Relaxed structures: CaBi2S4

Sheets with different numbers of (0001) layers were taken from layered CaBi2S4, stacked as in the bulk. Indices refer to the conventional cell of the ordered crystal (R-3m). Each sheet stands free in vacuum, and its atoms and in-plane lattice relaxed.

CaBi2S4 (R-3m), relaxed in HSE06+D3 (VASP):
{"group": "R-3m", "cell": {"a": 4.014, "c": 38.348}, "sites": [["Bi", "6c", 0, 0, 0.4249], ["Ca", "3a", 0, 0, 0], ["S", "6c", 0, 0, 0.1281], ["S", "6c", 0, 0, 0.2911]]}

CaBi2S4 (R-3m), relaxed in rVV10 (our DFT code):
{"group": "R-3m", "cell": {"a": 4.079, "c": 37.841}, "sites": [["Bi", "6c", 0, 0, 0.4269], ["Ca", "3a", 0, 0, 0], ["S", "6c", 0, 0, 0.1318], ["S", "6c", 0, 0, 0.291]]}

CaBi2S4 (R-3m), relaxed in vdW-DF2 (VASP):
{"group": "R-3m", "cell": {"a": 4.161, "c": 38.995}, "sites": [["Bi", "6c", 0, 0, 0.4258], ["Ca", "3a", 0, 0, 0], ["S", "6c", 0, 0, 0.1296], ["S", "6c", 0, 0, 0.292]]}

A sheet of CaBi2S4 (R-3m), 1 layer, relaxed in HSE06+D3 (VASP):
7
Lattice="4.0093 0 0 -2.0047 3.4722 0 0 0 22.977" pbc="T T F"
S 0 0 6.557
Bi 2.005 1.157 7.965
S 0 2.315 9.862
Ca 0 0 11.489
S 2.005 1.157 13.115
Bi 0 2.315 15.012
S 0 0 16.42

A sheet of CaBi2S4 (R-3m), 1 layer, relaxed in rVV10 (our DFT code):
7
Lattice="4.0657 0 0 -2.0329 3.521 0 0 0 22.977" pbc="T T F"
S 0 0 6.483
Bi 2.033 1.174 7.933
S 0 2.347 9.881
Ca 0 0 11.489
S 2.033 1.174 13.097
Bi 0 2.347 15.044
S 0 0 16.494

A sheet of CaBi2S4 (R-3m), 1 layer, relaxed in r2SCAN+D3(BJ) (our DFT code):
7
Lattice="4.0121 0 0 -2.0061 3.4746 0 0 0 22.977" pbc="T T F"
S 0 0 6.546
Bi 2.006 1.158 7.968
S 0 2.316 9.878
Ca 0 0 11.489
S 2.006 1.158 13.099
Bi 0 2.316 15.009
S 0 0 16.431

A sheet of CaBi2S4 (R-3m), 1 layer, relaxed in vdW-DF2 (VASP):
7
Lattice="4.1505 0 0 -2.0753 3.5945 0 0 0 22.977" pbc="T T F"
S 0 0 6.42
Bi 2.075 1.198 7.871
S 0 2.396 9.869
Ca 0 0 11.489
S 2.075 1.198 13.108
Bi 0 2.396 15.106
S 0 0 16.557

A sheet of CaBi2S4 (R-3m), 2 layers, relaxed in HSE06+D3 (VASP):
14
Lattice="4.0122 0 0 -2.0061 3.4746 0 0 0 35.5907" pbc="T T F"
S 0 0 6.477
Bi 2.006 1.158 7.883
S 0 2.316 9.777
Ca 0 0 11.401
S 2.006 1.158 13.023
Bi 0 2.316 14.915
S 0 0 16.317
S 2.006 1.158 19.274
Bi 0 2.316 20.676
S 0 0 22.567
Ca 2.006 1.158 24.19
S 0 2.316 25.813
Bi 0 0 27.708
S 2.006 1.158 29.114

A sheet of CaBi2S4 (R-3m), 2 layers, relaxed in rVV10 (our DFT code):
14
Lattice="4.0735 0 0 -2.0367 3.5277 0 0 0 35.5907" pbc="T T F"
S 0 0 6.499
Bi 2.037 1.176 7.945
S 0 2.352 9.89
Ca 0 0 11.494
S 2.037 1.176 13.098
Bi 0 2.352 15.039
S 0 0 16.489
S 2.037 1.176 19.102
Bi 0 2.352 20.552
S 0 0 22.493
Ca 2.037 1.176 24.097
S 0 2.352 25.701
Bi 0 0 27.646
S 2.037 1.176 29.092

A sheet of CaBi2S4 (R-3m), 2 layers, relaxed in r2SCAN+D3(BJ) (our DFT code):
14
Lattice="4.0146 0 0 -2.0073 3.4767 0 0 0 35.5907" pbc="T T F"
S 0 0 6.52
Bi 2.007 1.159 7.941
S 0 2.318 9.849
Ca 0 0 11.459
S 2.007 1.159 13.067
Bi 0 2.318 14.972
S 0 0 16.391
S 2.007 1.159 19.2
Bi 0 2.318 20.618
S 0 0 22.523
Ca 2.007 1.159 24.132
S 0 2.318 25.742
Bi 0 0 27.65
S 2.007 1.159 29.071

A sheet of CaBi2S4 (R-3m), 2 layers, relaxed in vdW-DF2 (VASP):
14
Lattice="4.1554 0 0 -2.0777 3.5986 0 0 0 35.5907" pbc="T T F"
S 0 0 6.213
Bi 2.078 1.2 7.662
S 0 2.399 9.658
Ca 0 0 11.275
S 2.078 1.2 12.892
Bi 0 2.399 14.886
S 0 0 16.339
S 2.078 1.2 19.252
Bi 0 2.399 20.704
S 0 0 22.699
Ca 2.078 1.2 24.316
S 0 2.399 25.933
Bi 0 0 27.929
S 2.078 1.2 29.378
